Relaxed surfaces of Nb5Ga4 (P63/mcm)

Miller indices refer to the conventional cell with roughly a = 8.0 Å, c = 5.4 Å. A slab's termination, or an adsorbate's site, needn't be the most stable one. Unless it was free, the lattice is the bulk crystal's, which may come from another functional.

A (11-22) slab (32 Ga and 40 Nb atoms), relaxed in RPBE with the first 36 atoms held:
72
Lattice="9.7456 0 0 0 13.9438 0 0 0 22.8036" pbc="T T F"
Ga 6.654 6.972 9.659
Nb 1.618 5.016 9.77
Nb 1.618 8.928 9.77
Ga 6.146 2.679 10.005
Ga 6.146 11.265 10.005
Nb 1.092 0 10.129
Ga 8.198 0 10.268
Nb 3.325 2.324 10.268
Nb 8.198 4.648 10.268
Ga 3.325 6.972 10.268
Nb 8.198 9.296 10.268
Nb 3.325 11.62 10.268
Nb 5.558 0 10.406
Ga 0.504 2.679 10.53
Ga 0.504 11.265 10.53
Nb 5.032 5.016 10.765
Nb 5.032 8.928 10.765
Ga 9.742 6.972 10.877
Ga 3.329 0 11.927
Nb 8.039 1.956 12.038
Nb 8.039 11.987 12.038
Ga 2.821 4.293 12.273
Ga 2.821 9.651 12.273
Nb 7.513 6.972 12.397
Ga 0 0 12.536
Nb 4.873 2.324 12.536
Nb 0 4.648 12.536
Ga 4.873 6.972 12.536
Nb 0 9.296 12.536
Nb 4.873 11.62 12.536
Nb 2.233 6.972 12.675
Ga 6.924 4.293 12.799
Ga 6.924 9.651 12.799
Nb 1.707 1.956 13.034
Nb 1.707 11.987 13.034
Ga 6.416 0 13.145
Ga 6.959 0 7.378
Ga 0.015 0 7.486
Ga 1.868 6.972 7.507
Ga 9.505 4.398 7.672
Ga 9.505 9.546 7.672
Nb 5.045 1.83 7.804
Nb 5.045 12.113 7.804
Nb 4.577 6.972 8.025
Nb 1.647 2.241 8.121
Ga 3.764 4.283 8.08
Nb 6.598 4.646 8.08
Nb 6.598 9.298 8.08
Ga 3.764 9.661 8.08
Nb 1.647 11.703 8.121
Nb 8.95 6.972 8.319
Ga 3.289 0 8.52
Nb 8.333 2.101 8.574
Nb 8.333 11.843 8.574
Nb 4.738 4.871 14.23
Nb 4.738 9.073 14.23
Ga 0.036 6.972 14.284
Nb 4.12 0 14.485
Nb 6.473 2.326 14.724
Ga 9.306 2.689 14.723
Nb 1.678 4.731 14.682
Nb 1.678 9.213 14.682
Ga 9.306 11.255 14.723
Nb 6.473 11.618 14.724
Nb 8.493 0 14.778
Nb 8.026 5.142 14.999
Nb 8.026 8.802 14.999
Ga 3.566 2.574 15.132
Ga 3.566 11.37 15.132
Ga 1.457 0 15.296
Ga 3.31 6.972 15.317
Ga 6.112 6.972 15.426

A (11-22) slab (32 Ga and 40 Nb atoms), relaxed in RPBE with the first 36 atoms held:
72
Lattice="9.7456 0 0 0 13.9438 0 0 0 22.8036" pbc="T T F"
Ga 6.959 0 6.128
Ga 0.015 0 6.236
Ga 1.868 6.972 6.257
Ga 9.505 4.398 6.422
Ga 9.505 9.546 6.422
Nb 5.045 1.83 6.554
Nb 5.045 12.113 6.554
Ga 3.764 4.283 6.83
Nb 6.598 4.646 6.83
Nb 4.577 6.972 6.775
Nb 6.598 9.298 6.83
Ga 3.764 9.661 6.83
Nb 1.647 2.241 6.871
Nb 1.647 11.703 6.871
Nb 8.95 6.972 7.069
Ga 3.289 0 7.27
Nb 8.333 2.101 7.324
Nb 8.333 11.843 7.324
Ga 6.654 6.972 8.409
Nb 1.618 5.016 8.52
Nb 1.618 8.928 8.52
Ga 6.146 2.679 8.755
Ga 6.146 11.265 8.755
Nb 1.092 0 8.879
Ga 8.198 0 9.018
Nb 3.325 2.324 9.018
Nb 8.198 4.648 9.018
Ga 3.325 6.972 9.018
Nb 8.198 9.296 9.018
Nb 3.325 11.62 9.018
Nb 5.558 0 9.156
Ga 0.504 2.679 9.28
Ga 0.504 11.265 9.28
Nb 5.032 5.016 9.515
Nb 5.032 8.928 9.515
Ga 9.742 6.972 9.627
Ga 3.244 0 10.574
Nb 8.079 1.943 10.838
Nb 8.079 12 10.838
Ga 2.821 4.257 10.956
Ga 2.821 9.687 10.956
Ga 0.074 0 11.341
Nb 4.875 2.272 11.255
Nb 0.039 4.653 11.349
Nb 0.039 9.29 11.349
Nb 4.875 11.672 11.255
Ga 6.899 4.261 11.384
Nb 2.213 6.972 11.416
Ga 4.864 6.972 11.367
Nb 7.501 6.972 11.446
Ga 6.899 9.683 11.384
Ga 6.433 0 11.849
Nb 1.776 1.901 11.925
Nb 1.776 12.043 11.925
Nb 4.799 4.838 12.961
Nb 4.799 9.106 12.961
Nb 4.11 0 13.159
Ga 0.157 6.972 13.221
Nb 6.512 2.314 13.419
Nb 1.754 4.611 13.413
Nb 1.754 9.333 13.413
Nb 6.512 11.63 13.419
Nb 8.501 0 13.543
Ga 9.308 2.689 13.503
Ga 9.308 11.255 13.503
Nb 7.965 5.172 13.652
Nb 7.965 8.772 13.652
Ga 3.675 2.557 13.92
Ga 3.675 11.387 13.92
Ga 3.329 6.972 13.993
Ga 1.452 0 14.149
Ga 6.068 6.972 14.251

A (11-22) slab with OH added as an adsorbate (32 Ga, 1 H, 40 Nb and 1 O atoms), relaxed in RPBE with the first 36 atoms held:
74
Lattice="9.7456 0 0 0 13.9438 0 0 0 22.8036" pbc="T T F"
Ga 6.959 0 6.128
Ga 0.015 0 6.236
Ga 1.868 6.972 6.257
Ga 9.505 4.398 6.422
Ga 9.505 9.546 6.422
Nb 5.045 1.83 6.554
Nb 5.045 12.113 6.554
Ga 3.764 4.283 6.83
Nb 6.598 4.646 6.83
Nb 4.577 6.972 6.775
Nb 6.598 9.298 6.83
Ga 3.764 9.661 6.83
Nb 1.647 2.241 6.871
Nb 1.647 11.703 6.871
Nb 8.95 6.972 7.069
Ga 3.289 0 7.27
Nb 8.333 2.101 7.324
Nb 8.333 11.843 7.324
Ga 6.654 6.972 8.409
Nb 1.618 5.016 8.52
Nb 1.618 8.928 8.52
Ga 6.146 2.679 8.755
Ga 6.146 11.265 8.755
Nb 1.092 0 8.879
Ga 8.198 0 9.018
Nb 3.325 2.324 9.018
Nb 8.198 4.648 9.018
Ga 3.325 6.972 9.018
Nb 8.198 9.296 9.018
Nb 3.325 11.62 9.018
Nb 5.558 0 9.156
Ga 0.504 2.679 9.28
Ga 0.504 11.265 9.28
Nb 5.032 5.016 9.515
Nb 5.032 8.928 9.515
Ga 9.742 6.972 9.627
Ga 3.267 13.937 10.554
Nb 8.122 1.912 10.823
Ga 2.758 9.682 10.918
Nb 8.03 11.934 10.854
Ga 2.86 4.236 11.003
Nb 4.872 2.256 11.277
Nb 0.049 4.65 11.318
Nb 7.503 6.886 11.342
Nb 0.008 9.292 11.337
Nb 4.884 11.658 11.256
Ga 0.05 13.824 11.327
Ga 6.927 4.204 11.4
Nb 2.232 6.92 11.445
Ga 4.872 7.006 11.406
Ga 6.856 9.594 11.408
Nb 1.676 1.858 11.732
Ga 6.451 13.936 11.838
Nb 1.892 12.065 12.005
Nb 4.619 9.255 12.918
Nb 4.855 4.88 13.032
Ga 0.076 7.005 13.142
Nb 4.128 0.082 13.154
Ga 9.318 2.754 13.404
Nb 1.759 4.801 13.416
Nb 1.729 9.334 13.439
Nb 6.561 11.634 13.409
Nb 8.521 0.079 13.541
Nb 6.511 2.263 13.455
Ga 9.399 11.351 13.539
Nb 8.107 8.942 13.642
Nb 7.847 5.247 13.712
Ga 3.444 2.586 13.822
Ga 3.364 7.052 14.05
Ga 3.717 11.499 14.023
Ga 1.491 0.208 14.145
Ga 6.087 7.257 14.109
O 6.236 4.073 14.69
H 5.87 4.155 15.584

A (11-22) slab with OH added as an adsorbate (32 Ga, 1 H, 40 Nb and 1 O atoms), relaxed in RPBE with the first 36 atoms held:
74
Lattice="9.7456 0 0 0 13.9438 0 0 0 22.8036" pbc="T T F"
Ga 6.959 0 6.128
Ga 0.015 0 6.236
Ga 1.868 6.972 6.257
Ga 9.505 4.398 6.422
Ga 9.505 9.546 6.422
Nb 5.045 1.83 6.554
Nb 5.045 12.113 6.554
Ga 3.764 4.283 6.83
Nb 6.598 4.646 6.83
Nb 4.577 6.972 6.775
Nb 6.598 9.298 6.83
Ga 3.764 9.661 6.83
Nb 1.647 2.241 6.871
Nb 1.647 11.703 6.871
Nb 8.95 6.972 7.069
Ga 3.289 0 7.27
Nb 8.333 2.101 7.324
Nb 8.333 11.843 7.324
Ga 6.654 6.972 8.409
Nb 1.618 5.016 8.52
Nb 1.618 8.928 8.52
Ga 6.146 2.679 8.755
Ga 6.146 11.265 8.755
Nb 1.092 0 8.879
Ga 8.198 0 9.018
Nb 3.325 2.324 9.018
Nb 8.198 4.648 9.018
Ga 3.325 6.972 9.018
Nb 8.198 9.296 9.018
Nb 3.325 11.62 9.018
Nb 5.558 0 9.156
Ga 0.504 2.679 9.28
Ga 0.504 11.265 9.28
Nb 5.032 5.016 9.515
Nb 5.032 8.928 9.515
Ga 9.742 6.972 9.627
Ga 3.266 0.003 10.535
Nb 8.068 1.938 10.84
Nb 8.066 11.989 10.862
Ga 2.837 4.235 10.991
Ga 2.823 9.687 10.965
Nb 4.896 2.279 11.274
Nb 0.053 4.666 11.318
Nb 0.037 9.298 11.336
Nb 4.876 11.671 11.258
Ga 0.031 13.942 11.345
Ga 6.911 4.249 11.378
Nb 7.5 6.95 11.419
Nb 2.224 6.963 11.439
Ga 4.87 6.988 11.354
Ga 6.891 9.658 11.363
Ga 6.41 -0.001 11.888
Nb 1.79 1.823 11.923
Nb 1.769 12.079 11.855
Nb 4.866 4.901 12.969
Nb 4.802 9.109 12.959
Nb 3.994 0.033 13.136
Ga 0.103 6.983 13.178
Ga 9.363 2.749 13.421
Nb 1.743 4.713 13.421
Nb 1.737 9.279 13.414
Nb 6.497 11.551 13.42
Nb 6.544 2.378 13.5
Ga 9.345 11.304 13.498
Nb 8.494 0.057 13.635
Nb 8.016 8.861 13.638
Nb 7.946 5.153 13.658
Ga 3.647 2.651 13.847
Ga 3.62 11.377 13.874
Ga 3.364 6.991 14.028
Ga 1.425 13.851 14.193
Ga 6.132 7.035 14.267
O 7.062 0.812 15.015
H 7.377 1.118 15.883

A (11-22) slab (32 Ga and 40 Nb atoms), relaxed in RPBE with the first 36 atoms held:
72
Lattice="9.7456 0 0 0 13.9438 0 0 0 22.8036" pbc="T T F"
Ga 6.959 0 6.128
Ga 0.015 0 6.236
Ga 1.868 6.972 6.257
Ga 9.505 4.398 6.422
Ga 9.505 9.546 6.422
Nb 5.045 1.83 6.554
Nb 5.045 12.113 6.554
Ga 3.764 4.283 6.83
Nb 6.598 4.646 6.83
Nb 4.577 6.972 6.775
Nb 6.598 9.298 6.83
Ga 3.764 9.661 6.83
Nb 1.647 2.241 6.871
Nb 1.647 11.703 6.871
Nb 8.95 6.972 7.069
Ga 3.289 0 7.27
Nb 8.333 2.101 7.324
Nb 8.333 11.843 7.324
Ga 6.654 6.972 8.409
Nb 1.618 5.016 8.52
Nb 1.618 8.928 8.52
Ga 6.146 2.679 8.755
Ga 6.146 11.265 8.755
Nb 1.092 0 8.879
Ga 8.198 0 9.018
Nb 3.325 2.324 9.018
Nb 8.198 4.648 9.018
Ga 3.325 6.972 9.018
Nb 8.198 9.296 9.018
Nb 3.325 11.62 9.018
Nb 5.558 0 9.156
Ga 0.504 2.679 9.28
Ga 0.504 11.265 9.28
Nb 5.032 5.016 9.515
Nb 5.032 8.928 9.515
Ga 9.742 6.972 9.627
Ga 3.247 0.007 10.571
Nb 8.074 1.936 10.832
Nb 8.074 12.001 10.846
Ga 2.82 9.678 10.949
Ga 2.822 4.248 10.967
Ga 0.074 0.001 11.342
Nb 4.881 2.279 11.254
Nb 0.044 4.656 11.35
Nb 0.036 9.291 11.347
Nb 4.872 11.678 11.256
Ga 6.914 4.257 11.382
Nb 2.216 6.967 11.418
Ga 4.866 6.984 11.367
Nb 7.502 6.964 11.448
Ga 6.891 9.678 11.388
Ga 6.427 0.007 11.853
Nb 1.78 12.035 11.883
Nb 1.783 1.886 11.963
Nb 4.833 4.859 12.959
Nb 4.772 9.127 12.961
Nb 4.103 0.027 13.162
Ga 0.152 6.973 13.214
Nb 6.509 2.332 13.425
Nb 1.752 4.626 13.422
Nb 1.751 9.322 13.41
Nb 6.518 11.645 13.418
Nb 8.497 0.017 13.542
Ga 9.3 2.709 13.495
Ga 9.323 11.274 13.504
Nb 7.991 8.797 13.648
Nb 7.943 5.195 13.66
Ga 3.682 2.591 13.914
Ga 3.662 11.414 13.924
Ga 3.337 6.977 13.997
Ga 1.447 13.858 14.142
Ga 6.071 7.015 14.257
